Relaxed crystal structures

Mg2Sn3O8 (R-3m), relaxed in r2SCAN:
{"group": "R-3m", "cell": {"a": 6.236, "c": 27.809}, "sites": [["Mg", "3a", 0, 0, 0], ["Mg", "3b", 0, 0, 0.5], ["Mg", "6c", 0, 0, 0.1368], ["Sn", "18h", 0.5008, 0.4992, 0.0762], ["O", "18h", 0.8343, 0.1657, 0.0436], ["O", "18h", 0.1824, 0.8176, 0.1211], ["O", "6c", 0, 0, 0.3746], ["O", "6c", 0, 0, 0.2128]]}

Mg2Sn3O8 (P-1), relaxed in r2SCAN:
{"group": "P-1", "cell": {"a": 6.128, "b": 5.331, "c": 5.659, "alpha": 61.47, "beta": 72.01, "gamma": 90.38}, "sites": [["Mg", "2i", 0.8901, 0.7786, 0.4291], ["Sn", "1d", 0.5, 0, 0], ["Sn", "2i", 0.2582, 0.5308, 0.9324], ["O", "2i", 0.9539, 0.2276, 0.2603], ["O", "2i", 0.4163, 0.2195, 0.2329], ["O", "2i", 0.1977, 0.6818, 0.2256], ["O", "2i", 0.681, 0.7297, 0.2347]]}

Mg4Sn5O14 (P-1), relaxed in r2SCAN:
{"group": "P-1", "cell": {"a": 10.987, "b": 5.306, "c": 5.635, "alpha": 61.66, "beta": 66.45, "gamma": 76.18}, "sites": [["Mg", "2i", 0.2187, 0.6627, 0.4437], ["Mg", "2i", 0.6558, 0.9622, 0.4182], ["Sn", "1a", 0, 0, 0], ["Sn", "2i", 0.8601, 0.605, 0.9275], ["Sn", "2i", 0.4393, 0.3073, 0.9446], ["O", "2i", 0.6889, 0.3927, 0.2447], ["O", "2i", 0.8279, 0.7739, 0.2199], ["O", "2i", 0.9532, 0.2448, 0.2314], ["O", "2i", 0.1027, 0.6747, 0.2402], ["O", "2i", 0.2624, 0.0895, 0.263], ["O", "2i", 0.3938, 0.4739, 0.2508], ["O", "2i", 0.5221, 0.9636, 0.2424]]}

Mg6Sn7O20 (P-1), relaxed in r2SCAN:
{"group": "P-1", "cell": {"a": 15.228, "b": 5.294, "c": 5.622, "alpha": 61.75, "beta": 73.34, "gamma": 90.11}, "sites": [["Mg", "2i", 0.1535, 0.7695, 0.4477], ["Mg", "2i", 0.7594, 0.7948, 0.4111], ["Mg", "2i", 0.4565, 0.2828, 0.4337], ["Sn", "1a", 0, 0, 0], ["Sn", "2i", 0.9023, 0.5371, 0.9241], ["Sn", "2i", 0.3068, 0.5209, 0.954], ["Sn", "2i", 0.6063, 0.0333, 0.9357], ["O", "2i", 0.7827, 0.2412, 0.238], ["O", "2i", 0.8796, 0.6901, 0.2168], ["O", "2i", 0.9672, 0.222, 0.2307], ["O", "2i", 0.0718, 0.7251, 0.2429], ["O", "2i", 0.1834, 0.2176, 0.2684], ["O", "2i", 0.2762, 0.6673, 0.2577], ["O", "2i", 0.3647, 0.2174, 0.253], ["O", "2i", 0.4843, 0.7301, 0.2475], ["O", "2i", 0.5765, 0.1789, 0.2417], ["O", "2i", 0.6654, 0.7298, 0.2349]]}
